Relaxed structures: F-43m ZnTe(111)A on P-3c1 Mg4Ta2O9(0001)

4 cells of ZnTe(111)A on 3 of Mg4Ta2O9(0001), with [10-1] along [1-100]; the film is strained by +3.4% and +3.4% in the plane and −1.7% along its normal. The learned potential PET-MAD placed the film on the substrate, for up to three pairs of terminations. DFT then relaxed up to 6 Å on each side of the interface, with the rest of the substrate held and the rest of the film rigid, and the same atoms of each slab alone.

The interface (36 Mg, 81 O, 18 Ta, 28 Te and 28 Zn atoms), relaxed in r2SCAN+rVV10:
191
Lattice="0 8.8946 0 -7.7029 -4.4473 0 0 0 56" pbc="T T F"
Mg -5.136 2.961 6.562
Mg 0 2.961 6.562
Mg -2.568 7.409 6.562
O -5.867 -1.52 6.949
O -3.458 0.121 6.949
O -6.083 1.387 6.946
O -0.947 1.387 6.946
O -3.299 2.927 6.949
O -6.026 4.568 6.949
O -0.89 4.568 6.949
O -3.515 5.834 6.946
O -0.732 7.375 6.949
Ta -5.136 -0.004 7.779
Ta -2.568 4.443 7.779
Ta -0.001 8.89 7.779
Mg -2.568 1.479 8.311
Mg -5.136 5.926 8.311
Mg -0.001 5.926 8.311
O -6.956 -3.149 9.265
O -4.386 -1.299 9.268
O -6.635 -0.003 9.265
O -1.5 -0.003 9.265
O -4.389 1.298 9.265
O -6.954 3.148 9.268
O -1.819 3.148 9.268
O -4.067 4.444 9.265
O -1.821 5.745 9.265
Mg -2.569 -1.483 10.134
Mg -5.136 2.964 10.134
Mg -0.001 2.964 10.134
Ta -5.135 0 10.76
Ta 0 0 10.76
Ta -2.567 4.447 10.76
O -6.103 -1.423 11.58
O -3.419 -0.127 11.58
O -5.883 1.55 11.58
O -0.748 1.55 11.58
O -3.536 3.025 11.58
O -5.987 4.32 11.58
O -0.851 4.32 11.58
O -3.316 5.997 11.58
O -0.968 7.472 11.58
Mg -5.135 -2.965 12.533
Mg -2.568 1.482 12.533
Mg 0 5.93 12.533
Mg -2.568 -1.482 12.984
Mg -5.135 2.965 12.984
Mg 0 2.965 12.984
O -6.735 -3.025 13.937
O -4.387 -1.55 13.937
O -6.852 0.127 13.937
O -1.716 0.127 13.937
O -4.167 1.423 13.937
O -6.955 2.897 13.937
O -1.819 2.897 13.937
O -4.284 4.574 13.937
O -1.6 5.87 13.937
Ta -5.135 0 14.747
Ta 0 0 14.747
Ta -2.568 4.447 14.747
Mg -5.135 -2.965 15.415
Mg -2.568 1.482 15.415
Mg 0 5.93 15.415
O -5.878 -1.287 16.248
O -3.65 0 16.248
O -5.878 1.287 16.248
O -0.743 1.287 16.248
O -3.31 3.161 16.248
O -6.217 4.447 16.248
O -1.082 4.447 16.248
O -3.31 5.734 16.248
O -0.743 7.608 16.248
Mg -2.568 -1.482 17.081
Mg -5.135 2.965 17.081
Mg 0 2.965 17.081
Ta -5.135 0 17.75
Ta 0 0 17.75
Ta -2.568 4.447 17.75
O -6.955 -2.897 18.559
O -4.167 -1.423 18.559
O -6.852 -0.127 18.559
O -1.716 -0.127 18.559
O -4.387 1.55 18.559
O -6.735 3.025 18.559
O -1.6 3.025 18.559
O -4.284 4.32 18.559
O -1.819 5.997 18.559
Mg -5.135 -2.965 19.513
Mg -2.568 1.482 19.513
Mg 0 5.93 19.513
Mg -2.568 -1.482 19.964
Mg -5.135 2.965 19.964
Mg 0 2.965 19.964
O -5.883 -1.55 20.917
O -3.419 0.127 20.917
O -6.103 1.423 20.917
O -0.968 1.423 20.917
O -3.316 2.898 20.917
O -5.987 4.574 20.917
O -0.851 4.574 20.917
O -3.536 5.87 20.917
O -0.748 7.345 20.917
Ta -5.152 0.007 21.726
Ta -7.7 4.429 21.726
Ta -2.554 4.459 21.726
Mg -5.135 -2.965 22.362
Mg -2.567 1.482 22.369
Mg 0 5.93 22.438
O -6.611 -0.04 23.202
O -1.5 -0.006 23.204
O -4.39 1.302 23.204
O -6.929 3.189 23.201
O -1.812 3.151 23.204
O -1.864 5.746 23.202
O -6.918 -3.143 23.3
O -4.398 -1.332 23.301
O -4.089 4.475 23.3
Mg -7.687 -1.469 24.201
Mg -5.154 2.972 24.201
Mg -2.563 7.392 24.201
Ta -0.087 0.027 24.705
Ta -5.068 0.063 24.705
Ta -2.546 4.358 24.705
O -5.948 1.542 25.413
O -0.826 4.381 25.413
O -0.928 7.42 25.412
O -3.412 -0.043 25.53
O -0.824 1.513 25.528
O -3.466 2.976 25.528
O -6.069 -1.29 25.71
O -6.118 4.283 25.71
O -3.217 5.9 25.711
Mg -5.134 -2.964 25.853
Mg 0 5.931 26.183
Mg -2.567 1.483 26.491
Zn -6.469 -0.825 27.743
Zn -6.314 3.708 27.746
Zn -2.613 6.012 27.745
Te -1.249 -0.699 28.413
Te -5.107 1.435 28.414
Te -1.341 3.693 28.411
Te -5.133 -2.964 28.706
Zn -5.171 1.471 31.043
Zn -1.269 3.745 31.039
Zn -1.241 8.121 31.042
Zn -5.128 5.932 31.413
Te -3.816 -0.712 31.928
Te -7.698 1.476 31.931
Te -0.031 1.487 31.929
Te -3.837 3.667 31.929
Zn -7.692 -2.959 34.573
Zn -3.84 -0.735 34.573
Zn -7.692 1.489 34.573
Zn -3.84 3.712 34.573
Te -6.409 -0.736 35.382
Te -2.557 1.488 35.382
Te -6.409 3.711 35.382
Te -2.557 5.935 35.382
Zn -6.408 -0.735 38.025
Zn -2.556 1.489 38.025
Zn -6.408 3.712 38.025
Zn -2.556 5.936 38.025
Te -5.125 -2.96 38.834
Te -1.274 -0.736 38.834
Te -5.125 1.488 38.834
Te -1.274 3.711 38.834
Zn -5.124 -2.959 41.477
Zn -1.272 -0.735 41.477
Zn -5.124 1.489 41.477
Zn -1.272 3.712 41.477
Te -7.693 -2.96 42.286
Te -3.841 -0.736 42.286
Te -7.693 1.488 42.286
Te -3.841 3.711 42.286
Zn -7.692 -2.959 44.929
Zn -3.84 -0.735 44.929
Zn -7.692 1.489 44.929
Zn -3.84 3.712 44.929
Te -6.418 -0.724 45.685
Te -6.402 3.71 45.728
Te -2.556 5.924 45.728
Te -2.555 1.489 45.752
Zn -6.578 -0.324 48.241
Zn -2.466 1.319 48.41
Zn -6.518 3.747 48.372
Zn -2.54 6.111 48.368
Te -5.197 -2.835 49.267
Te -1.31 3.648 49.417
Te -1.231 8.116 49.394
Te -5.04 1.532 49.463
Zn -3.897 3.894 49.46

The strained slab of F-43m ZnTe(111)A alone (28 Te and 28 Zn atoms), relaxed in r2SCAN+rVV10:
56
Lattice="0 8.8946 0 -7.7029 -4.4473 0 0 0 34.56" pbc="T T F"
Zn -6.508 -0.586 6.758
Te -1.347 -0.613 6.772
Te -4.975 1.482 6.772
Zn -6.494 3.556 6.757
Te -1.361 3.55 6.772
Te -5.123 5.93 6.808
Zn -2.37 5.92 6.758
Zn -5.118 1.48 9.427
Zn -1.277 3.695 9.427
Zn -1.276 8.155 9.427
Zn -5.124 5.927 9.494
Te -7.696 -2.972 10.278
Te -3.841 -0.744 10.278
Te -7.694 1.475 10.267
Te -3.842 3.698 10.278
Zn -7.694 -2.971 12.915
Zn -3.843 -0.748 12.915
Zn -7.694 1.476 12.915
Zn -3.843 3.7 12.915
Te -6.411 -0.749 13.725
Te -2.56 1.475 13.725
Te -6.411 3.699 13.725
Te -2.56 5.922 13.725
Zn -6.41 -0.748 16.368
Zn -2.559 1.476 16.368
Zn -6.41 3.7 16.368
Zn -2.559 5.923 16.368
Te -5.128 1.475 17.177
Te -1.276 3.699 17.177
Te -5.128 5.922 17.177
Te -1.276 8.146 17.177
Zn -5.126 1.476 19.82
Zn -1.275 3.7 19.82
Zn -5.126 5.923 19.82
Zn -1.275 8.147 19.82
Te -7.695 -2.972 20.629
Te -3.844 -0.749 20.629
Te -7.695 1.475 20.629
Te -3.844 3.699 20.629
Zn -7.694 -2.971 23.272
Zn -3.843 -0.748 23.272
Zn -7.694 1.476 23.272
Zn -3.843 3.7 23.272
Te -6.42 -0.737 24.028
Te -2.557 1.477 24.095
Te -6.405 3.697 24.07
Te -2.558 5.912 24.071
Zn -6.58 -0.337 26.584
Zn -6.521 3.734 26.715
Zn -2.542 6.098 26.711
Zn -2.469 1.306 26.753
Te -5.2 -2.848 27.61
Te -1.234 8.103 27.737
Te -5.042 1.519 27.806
Te -1.312 3.635 27.76
Zn -3.899 3.881 27.803

The interface (36 Mg, 81 O, 18 Ta, 28 Te and 28 Zn atoms), relaxed in r2SCAN+rVV10:
191
Lattice="0 8.8946 0 -7.7029 -4.4473 0 0 0 60.48" pbc="T T F"
Mg -5.136 2.961 7.256
Mg 0 2.961 7.256
Mg -2.568 7.409 7.256
O -5.867 -1.52 7.644
O -3.458 0.121 7.644
O -6.083 1.387 7.641
O -0.947 1.387 7.641
O -3.299 2.927 7.644
O -6.026 4.568 7.644
O -0.89 4.568 7.644
O -3.515 5.834 7.641
O -0.732 7.375 7.644
Ta -5.136 -0.004 8.474
Ta -2.568 4.443 8.474
Ta -0.001 8.89 8.474
Mg -2.568 1.479 9.005
Mg -5.136 5.926 9.005
Mg -0.001 5.926 9.005
O -6.956 -3.149 9.96
O -4.386 -1.299 9.962
O -6.635 -0.003 9.96
O -1.5 -0.003 9.96
O -4.389 1.298 9.96
O -6.954 3.148 9.962
O -1.819 3.148 9.962
O -4.067 4.444 9.96
O -1.821 5.745 9.96
Mg -2.569 -1.483 10.829
Mg -5.136 2.964 10.829
Mg -0.001 2.964 10.829
Ta -5.135 0 11.454
Ta 0 0 11.454
Ta -2.567 4.447 11.454
O -6.103 -1.423 12.274
O -3.419 -0.127 12.274
O -5.883 1.55 12.274
O -0.748 1.55 12.274
O -3.536 3.025 12.274
O -5.987 4.32 12.274
O -0.851 4.32 12.274
O -3.316 5.997 12.274
O -0.968 7.472 12.274
Mg -5.135 -2.965 13.227
Mg -2.568 1.482 13.227
Mg 0 5.93 13.227
Mg -2.568 -1.482 13.678
Mg -5.135 2.965 13.678
Mg 0 2.965 13.678
O -6.735 -3.025 14.632
O -4.387 -1.55 14.632
O -6.852 0.127 14.632
O -1.716 0.127 14.632
O -4.167 1.423 14.632
O -6.955 2.897 14.632
O -1.819 2.897 14.632
O -4.284 4.574 14.632
O -1.6 5.87 14.632
Ta -5.135 0 15.441
Ta 0 0 15.441
Ta -2.568 4.447 15.441
Mg -5.135 -2.965 16.11
Mg -2.568 1.482 16.11
Mg 0 5.93 16.11
O -5.878 -1.287 16.943
O -3.65 0 16.943
O -5.878 1.287 16.943
O -0.743 1.287 16.943
O -3.31 3.161 16.943
O -6.217 4.447 16.943
O -1.082 4.447 16.943
O -3.31 5.734 16.943
O -0.743 7.608 16.943
Mg -2.568 -1.482 17.775
Mg -5.135 2.965 17.775
Mg 0 2.965 17.775
Ta -5.135 0 18.444
Ta 0 0 18.444
Ta -2.568 4.447 18.444
O -6.955 -2.897 19.254
O -4.167 -1.423 19.254
O -6.852 -0.127 19.254
O -1.716 -0.127 19.254
O -4.387 1.55 19.254
O -6.735 3.025 19.254
O -1.6 3.025 19.254
O -4.284 4.32 19.254
O -1.819 5.997 19.254
Mg -5.135 -2.965 20.207
Mg -2.568 1.482 20.207
Mg 0 5.93 20.207
Mg -2.568 -1.482 20.658
Mg -5.135 2.965 20.658
Mg 0 2.965 20.658
O -5.883 -1.55 21.611
O -3.419 0.127 21.611
O -6.103 1.423 21.611
O -0.968 1.423 21.611
O -3.316 2.898 21.611
O -5.987 4.574 21.611
O -0.851 4.574 21.611
O -3.536 5.87 21.611
O -0.748 7.345 21.611
Ta -5.148 -0.001 22.46
Ta -7.696 4.436 22.46
Ta -2.563 4.459 22.464
Mg -5.137 -2.965 22.925
Mg -2.566 1.483 22.923
Mg -7.702 1.481 23.079
O -6.615 0.012 23.907
O -6.977 3.159 23.904
O -1.811 5.715 23.913
O -6.858 -3.148 23.975
O -4.433 -1.384 23.972
O -1.529 0.076 23.963
O -4.303 1.283 23.965
O -1.869 3.086 23.976
O -4.114 4.53 23.973
Mg -7.7 -1.474 24.94
Mg -5.144 2.963 24.925
Mg -2.565 7.403 24.927
Ta -5.175 0.007 25.478
Ta -7.698 4.402 25.477
Ta -2.533 4.479 25.49
Mg -5.14 -2.968 25.65
Mg -2.57 1.484 25.702
O -6.089 -1.41 26.23
O -3.466 -0.112 26.193
O -5.927 1.53 26.221
O -0.74 1.497 26.194
O -3.502 3.06 26.193
O -6.01 4.323 26.219
O -3.317 5.977 26.228
O -0.942 7.438 26.225
O -0.851 4.367 26.275
Mg -7.698 1.491 26.929
Te -6.91 2.754 29.362
Zn -5.725 1.227 31.112
Zn -1.123 7.499 31.097
Te -3.979 -1 31.924
Zn -5.283 5.64 31.873
Zn -1.568 3.185 32.153
Te -0.206 0.984 32.252
Te -4.153 3.26 32.255
Te -0.302 5.365 32.509
Zn -4.06 -1.132 34.696
Zn -0.236 1.058 34.917
Zn -4.072 3.274 34.918
Zn -0.237 5.488 35.085
Te -6.649 -1.171 35.723
Te -2.798 1.053 35.723
Te -6.649 3.276 35.723
Te -2.798 5.5 35.723
Zn -6.648 -1.17 38.366
Zn -2.796 1.054 38.366
Zn -6.648 3.277 38.366
Zn -2.796 5.501 38.366
Te -5.365 1.053 39.175
Te -1.514 3.276 39.175
Te -5.365 5.5 39.175
Te -1.514 7.723 39.175
Zn -5.364 1.054 41.818
Zn -1.513 3.277 41.818
Zn -5.364 5.501 41.818
Zn -1.513 7.724 41.818
Te -4.081 -1.171 42.628
Te -0.23 1.053 42.628
Te -4.081 3.276 42.628
Te -0.23 5.5 42.628
Zn -4.08 -1.17 45.27
Zn -0.229 1.054 45.27
Zn -4.08 3.277 45.27
Zn -0.229 5.501 45.27
Te -6.649 -1.171 46.08
Te -2.798 1.053 46.08
Te -6.649 3.276 46.08
Te -2.798 5.5 46.08
Zn -6.645 -1.185 48.728
Zn -2.805 1.057 48.714
Zn -6.646 3.299 48.727
Zn -2.827 5.503 48.728
Te -5.389 1.057 49.541
Te -1.516 3.292 49.54
Te -5.375 5.504 49.504
Te -1.514 7.713 49.539
Zn -1.839 -0.621 52.089
Zn -4.752 1.065 52.095
Zn -1.839 2.746 52.093
Zn -5.379 5.514 52.137
Te -4.114 -1.192 53.181
Te -0.206 1.063 53.181
Te -4.116 3.324 53.179

The strained slab of F-43m ZnTe(111)A alone (28 Te and 28 Zn atoms), relaxed in r2SCAN+rVV10:
56
Lattice="0 8.8946 0 -7.7029 -4.4473 0 0 0 38.4" pbc="T T F"
Te -7.043 2.524 7.203
Zn -5.789 1.257 9.072
Zn -1.054 7.461 9.064
Te -3.972 -0.984 9.936
Zn -5.264 5.665 9.928
Te -0.196 0.972 10.223
Zn -1.571 3.18 10.166
Te -4.166 3.259 10.226
Te -0.305 5.357 10.533
Zn -4.054 -1.128 12.689
Zn -0.232 1.058 12.896
Zn -4.068 3.275 12.895
Zn -0.23 5.494 13.097
Te -6.643 -1.168 13.706
Te -2.792 1.056 13.706
Te -6.643 3.28 13.706
Te -2.792 5.503 13.706
Zn -6.642 -1.167 16.349
Zn -2.79 1.057 16.349
Zn -6.642 3.281 16.349
Zn -2.79 5.504 16.349
Te -5.359 1.056 17.158
Te -1.508 3.28 17.158
Te -5.359 5.503 17.158
Te -1.508 7.727 17.158
Zn -5.358 1.057 19.801
Zn -1.507 3.281 19.801
Zn -5.358 5.504 19.801
Zn -1.507 7.728 19.801
Te -4.075 -1.167 20.61
Te -0.224 1.056 20.61
Te -4.075 3.28 20.61
Te -0.224 5.503 20.61
Zn -4.074 -1.167 23.253
Zn -0.223 1.057 23.253
Zn -4.074 3.281 23.253
Zn -0.223 5.504 23.253
Te -6.643 -1.168 24.063
Te -2.792 1.056 24.063
Te -6.643 3.28 24.063
Te -2.792 5.503 24.063
Zn -6.639 -1.181 26.711
Zn -2.799 1.06 26.697
Zn -6.639 3.303 26.71
Zn -2.821 5.506 26.71
Te -5.383 1.061 27.523
Te -1.51 3.296 27.523
Te -5.369 5.507 27.487
Te -1.508 7.717 27.522
Zn -1.833 -0.617 30.071
Zn -4.746 1.069 30.078
Zn -1.833 2.75 30.076
Zn -5.373 5.517 30.12
Te -4.107 -1.189 31.164
Te -0.2 1.066 31.164
Te -4.109 3.328 31.162
